Relaxed structures: P21/c LaVO4(001) on Pnma CaH2(100)

1 cell of LaVO4(001) on 2 of CaH2(100), with [100] along [001]; the film is strained by +0.8% and −2.4% in the plane and +0.9% along its normal. The learned potential PET-MAD placed the film on the substrate, for up to three pairs of terminations. DFT then relaxed up to 6 Å on each side of the interface, with the rest of the substrate held and the rest of the film rigid, and the same atoms of each slab alone.

The interface (28 Ca, 56 H, 12 La, 48 O and 12 V atoms), relaxed in r2SCAN+rVV10:
156
Lattice="0 6.7632 0 -7.0857 0 0 0 0 53.76" pbc="T T F"
H -4.426 5.528 6.648
H -0.883 5.528 6.648
H -4.429 2.774 6.883
H -0.886 2.774 6.883
Ca -6.199 4.23 7.489
Ca -2.656 4.23 7.489
Ca -4.428 0.72 7.826
Ca -0.886 0.72 7.826
H -6.2 6.343 8.377
H -2.657 6.343 8.377
H -6.198 2.196 8.975
H -2.655 2.196 8.975
H -4.43 4.599 9.322
H -0.887 4.599 9.322
H -4.43 0.487 10.055
H -0.887 0.487 10.055
Ca -6.202 5.99 10.582
Ca -2.659 5.99 10.582
Ca -4.429 2.64 10.668
Ca -0.886 2.64 10.668
H -6.2 3.857 11.275
H -2.657 3.857 11.275
H -6.2 1.189 11.934
H -2.657 1.189 11.934
H -4.428 5.575 12.251
H -0.886 5.575 12.251
H -4.428 2.894 12.938
H -0.886 2.894 12.938
Ca -6.2 4.141 13.502
Ca -2.657 4.141 13.502
Ca -4.428 0.759 13.625
Ca -0.886 0.759 13.625
H -6.2 6.276 14.19
H -2.657 6.276 14.19
H -6.2 2.193 14.876
H -2.657 2.193 14.876
H -4.428 4.57 15.193
H -0.886 4.57 15.193
H -4.428 0.487 15.88
H -0.886 0.487 15.88
Ca -6.2 6.004 16.444
Ca -2.657 6.004 16.444
Ca -4.428 2.622 16.567
Ca -0.886 2.622 16.567
H -6.2 3.869 17.132
H -2.657 3.869 17.132
H -6.2 1.189 17.819
H -2.657 1.189 17.819
H -4.428 5.575 18.136
H -0.886 5.575 18.136
H -4.428 2.894 18.822
H -0.886 2.894 18.822
Ca -6.2 4.141 19.387
Ca -2.657 4.141 19.387
Ca -4.428 0.759 19.51
Ca -0.886 0.759 19.51
H -6.2 6.276 20.074
H -2.657 6.276 20.074
H -6.2 2.193 20.761
H -2.657 2.193 20.761
H -4.428 4.57 21.078
H -0.886 4.57 21.078
H -4.392 0.495 21.82
H -0.869 0.475 21.77
Ca -2.607 5.946 22.314
Ca -0.936 2.616 22.443
Ca -4.436 2.67 22.367
Ca -6.172 6.065 22.397
H -6.228 3.912 22.894
H -2.664 3.815 23.013
H -6.263 1.445 23.582
H -2.535 1.131 23.689
H -4.104 5.544 23.975
H -1.067 5.435 24.094
H -4.422 2.891 24.566
H -1.075 2.848 24.939
H -6.058 6.186 24.901
Ca -6.29 3.971 25.063
Ca -4.311 0.744 25.171
Ca -0.701 0.637 25.34
Ca -2.85 4.174 25.403
H -6.035 1.842 26.202
H -2.561 6.48 26.197
H -3.369 1.976 26.899
O -5.089 4.359 26.943
O -0.023 6.243 27.473
O -2.345 4.47 27.651
V -5.695 5.496 28.068
La -5.36 2.26 28.422
O -4.527 6.72 28.396
O -0.733 2.243 28.459
La -2.09 6.76 28.709
V -1.935 3.403 28.884
O -5.956 4.468 29.394
O -3.217 2.44 29.523
O -1.595 4.508 30.128
O -0.123 0.088 30.351
O -2.898 0.23 31.04
O -5.49 2.133 31.004
V -6.785 1.162 31.58
La -6.846 4.595 31.762
O -4.443 4.744 31.926
O -0.893 2.34 31.953
La -3.291 2.505 32.135
V -3.252 5.922 32.307
O -6.42 0.099 32.858
O -1.96 4.976 32.879
O -3.615 0.221 33.571
O -5.184 2.59 33.733
O -2.384 2.717 34.446
O -6.842 4.595 34.423
V -5.568 3.629 35.014
La -5.516 0.28 35.177
O -0.847 0.487 35.336
O -4.371 4.808 35.415
La -1.97 5 35.548
V -2.039 1.654 35.723
O -3.318 0.665 36.295
O -5.982 2.533 36.252
O -1.644 2.726 36.985
O -0.072 5.032 37.158
O -5.482 0.329 37.848
O -2.815 5.219 37.891
V -6.758 6.1 38.42
La -6.835 2.754 38.595
O -4.433 2.947 38.731
O -0.867 0.5 38.809
La -3.287 0.709 38.966
V -3.23 4.122 39.127
O -1.96 3.149 39.719
O -6.42 5.034 39.699
O -3.615 5.157 40.411
O -5.184 0.762 40.573
O -2.384 0.89 41.286
O -6.842 2.768 41.263
V -5.544 1.825 41.833
La -5.494 5.227 42.023
O -0.806 5.415 42.141
O -4.351 3.007 42.192
La -1.944 3.164 42.431
V -1.992 6.588 42.533
O -5.868 0.736 43.101
O -3.276 5.637 43.176
O -1.541 0.93 43.725
O -7.05 3.325 43.966
O -2.844 3.314 44.699
O -5.447 5.4 44.897
V -6.765 4.362 45.306
La -6.779 1.08 45.356
O -0.878 5.558 45.676
La -3.219 5.669 45.736
O -4.421 1.17 45.93
V -3.151 2.384 46.118
O -1.843 1.355 46.504
O -6.471 3.274 46.512
O -3.415 3.693 47.151

The strained slab of P21/c LaVO4(001) alone (12 La, 48 O and 12 V atoms), relaxed in r2SCAN+rVV10:
72
Lattice="0 6.7632 0 -7.0857 0 0 0 0 33.6" pbc="T T F"
O -5.367 4.056 6.723
O -2.337 4.502 7.345
O -6.985 6.345 7.367
V -5.649 5.36 7.755
O -4.394 6.595 7.949
La -5.577 2.089 8.128
O -0.831 2.216 8.179
V -2.034 3.414 8.548
La -2.031 6.685 8.498
O -3.355 2.378 8.95
O -5.95 4.43 9.173
O -1.752 4.445 9.893
O -0.159 0.075 10.131
O -5.49 2.107 10.694
O -2.9 0.277 10.772
V -6.79 1.172 11.329
La -6.855 4.604 11.448
O -0.891 2.354 11.705
O -4.444 4.766 11.678
La -3.291 2.541 11.844
V -3.242 5.941 12.034
O -6.413 0.11 12.585
O -1.952 4.988 12.606
O -3.607 0.233 13.298
O -5.177 2.602 13.46
O -2.376 2.729 14.172
O -6.835 4.607 14.15
V -5.561 3.64 14.741
La -5.508 0.292 14.904
O -0.84 0.499 15.063
O -4.363 4.82 15.142
La -1.963 5.012 15.275
V -2.032 1.665 15.45
O -3.311 0.676 16.022
O -5.975 2.544 15.979
O -1.636 2.737 16.712
O -0.064 5.043 16.885
O -5.474 0.34 17.575
O -2.807 5.23 17.618
V -6.751 6.112 18.147
La -6.828 2.765 18.322
O -0.859 0.512 18.536
O -4.425 2.958 18.458
La -3.28 0.72 18.693
V -3.223 4.133 18.854
O -1.952 3.16 19.446
O -6.413 5.045 19.425
O -3.607 5.168 20.138
O -5.177 0.774 20.3
O -2.376 0.901 21.012
O -6.835 2.779 20.99
V -5.537 1.836 21.56
La -5.486 5.239 21.75
O -4.343 3.019 21.919
O -0.798 5.427 21.868
La -1.937 3.176 22.158
V -1.984 6.6 22.261
O -5.86 0.747 22.828
O -3.269 5.648 22.903
O -1.533 0.941 23.452
O -7.043 3.336 23.693
O -2.837 3.325 24.426
O -5.439 5.412 24.624
V -6.758 4.374 25.033
La -6.771 1.091 25.084
O -0.871 5.57 25.403
La -3.211 5.68 25.462
O -4.413 1.181 25.657
V -3.143 2.395 25.845
O -1.835 1.366 26.231
O -6.463 3.286 26.239
O -3.408 3.704 26.878
